Relaxed point defects in GePb2O6 (P42/mnm)

Each is one defect in a periodic cell, named by the atoms that it adds and removes. Nearby atoms may have rearranged, and its site needn't be the most stable one. Unless it was free, the lattice is the bulk crystal's, which may come from another functional.

One interstitial Cu atom (CuGe8O48Pb16, net moment 0.9 μB), relaxed in r2SCAN with the lattice free:
73
Lattice="9.6859 -0.0512 0 -4.8175 -4.8848 9.6356 0.1019 -19.6417 19.2713" pbc="T T T"
O 0.919 -0.889 1.422
O 5.777 -0.949 1.417
O 1.479 -3.316 3.379
O 6.379 -3.321 3.378
O 3.698 -3.872 4.833
O 8.594 -3.938 4.833
Ge -2.369 -2.452 4.833
O 1.479 -3.316 6.286
O 6.379 -3.321 6.287
Pb -0.028 -4.854 6.468
Pb 4.806 -4.775 6.467
Pb 2.483 -7.398 8.034
Pb 7.268 -7.398 8.034
O 0.938 -5.781 8.184
O 5.745 -5.788 8.167
Ge 0.047 -9.812 9.65
O 6.216 -8.45 9.629
O 1.397 -8.422 9.634
O -1.332 -6.323 9.634
O 3.535 -6.346 9.629
Ge 0.018 -4.933 9.65
O 0.927 -10.673 11.134
O 5.806 -10.717 11.117
O 3.963 -8.971 11.058
O -0.895 -8.911 11.052
Pb -2.421 -7.358 11.22
Pb 2.486 -7.387 11.22
Pb 4.841 -9.79 12.832
Pb -0.011 -9.66 12.834
O 6.373 -13.16 13.05
O 1.538 -13.107 13.127
O -1.422 -11.459 13.127
O 3.429 -11.457 13.05
O 8.783 -13.918 14.468
O 3.912 -13.823 14.468
Ge 2.769 -12.441 14.468
Cu 0.058 -12.283 14.468
Ge 7.033 -12.176 14.468
O -3.796 -10.743 14.468
O 1.019 -10.699 14.468
O 1.538 -13.107 15.81
O -1.422 -11.459 15.809
O 6.373 -13.16 15.886
O 3.429 -11.457 15.886
Pb 0.127 -14.906 16.103
Pb 4.961 -14.827 16.104
Pb 2.537 -17.207 17.716
Pb 7.316 -17.23 17.716
O -0.811 -13.893 17.802
O 3.996 -13.9 17.819
O 1.011 -15.655 17.884
O 5.839 -15.646 17.879
Ge 0.098 -19.633 19.287
O 6.267 -18.271 19.308
O 1.448 -18.243 19.302
O 3.586 -16.167 19.308
O -1.281 -16.144 19.302
Ge 0.069 -14.753 19.287
O -0.822 -18.785 20.753
O 4.057 -18.829 20.77
Pb -2.367 -17.168 20.902
Pb 2.534 -17.219 20.902
Pb 4.996 -19.842 22.469
Pb 0.144 -19.712 22.468
O 3.423 -21.296 22.649
O -1.363 -21.25 22.65
Ge 2.485 -22.114 24.104
O -3.582 -20.694 24.104
O 1.208 -20.679 24.104
O 3.423 -21.296 25.558
O -1.363 -21.25 25.558
O -0.803 -23.677 27.514
O 4.025 -23.668 27.52
